Relaxed structures: Fm-3m Co(111) on P63/mmc Ti(0001)

4 cells of Co(111) on 3 of Ti(0001), with [1-10] along [1-100]; the film is strained by +2.5% and +2.5% in the plane and −2.7% along its normal. The learned potential PET-MAD placed the film on the substrate, for up to three pairs of terminations. DFT then relaxed up to 6 Å on each side of the interface, with the rest of the substrate held and the rest of the film rigid, and the same atoms of each slab alone.

The interface (Co24Ti15), relaxed in r2SCAN+rVV10:
39
Lattice="0 5.0749 0 -4.395 -2.5375 0 0 0 34.56" pbc="T T F"
Ti -2.939 -1.69 6.776
Ti -1.474 0.847 6.776
Ti -0.009 3.385 6.776
Ti -2.93 1.691 8.947
Ti 0 1.691 8.947
Ti -1.465 4.228 8.947
Ti -2.93 -1.692 11.307
Ti -1.465 0.846 11.307
Ti 0 3.383 11.307
Ti -4.39 -0.849 13.604
Ti -2.924 1.69 13.604
Ti -1.462 4.227 13.6
Ti -2.935 -1.665 15.866
Ti -4.359 0.836 15.863
Ti -1.481 0.821 15.864
Co -2.913 -0.003 18
Co -0.622 1.309 18.011
Co -2.901 2.433 18.016
Co -0.8 3.853 18.013
Co -4.378 0.03 19.99
Co -2.142 1.236 19.991
Co -4.374 2.526 19.988
Co -2.214 3.779 19.992
Co -3.648 -1.278 21.989
Co -1.445 -0.017 21.99
Co -3.639 1.258 21.989
Co -1.447 2.525 21.996
Co -2.908 -0.008 23.988
Co -0.71 1.261 23.988
Co -2.908 2.53 23.988
Co -0.71 3.798 23.988
Co -4.373 -0.008 25.956
Co -2.175 1.261 25.956
Co -4.373 2.53 25.956
Co -2.175 3.798 25.956
Co -3.64 -1.276 27.923
Co -1.443 -0.008 27.923
Co -3.64 1.261 27.923
Co -1.443 2.53 27.923

The strained slab of Fm-3m Co(111) alone (Co24), relaxed in r2SCAN+rVV10:
24
Lattice="0 5.0749 0 -4.395 -2.5375 0 0 0 23.04" pbc="T T F"
Co -2.909 -0.015 6.595
Co -0.711 1.254 6.595
Co -2.909 2.523 6.595
Co -0.711 3.792 6.595
Co -4.373 -0.014 8.501
Co -2.176 1.255 8.501
Co -4.373 2.524 8.501
Co -2.176 3.792 8.501
Co -3.639 -1.279 10.517
Co -1.441 -0.01 10.517
Co -3.639 1.258 10.517
Co -1.441 2.527 10.517
Co -2.906 -0.009 12.504
Co -0.708 1.26 12.504
Co -2.906 2.528 12.504
Co -0.708 3.797 12.504
Co -4.371 -0.009 14.471
Co -2.173 1.26 14.471
Co -4.371 2.528 14.471
Co -2.173 3.797 14.471
Co -3.638 -1.278 16.438
Co -1.441 -0.009 16.438
Co -3.638 1.26 16.438
Co -1.441 2.528 16.438
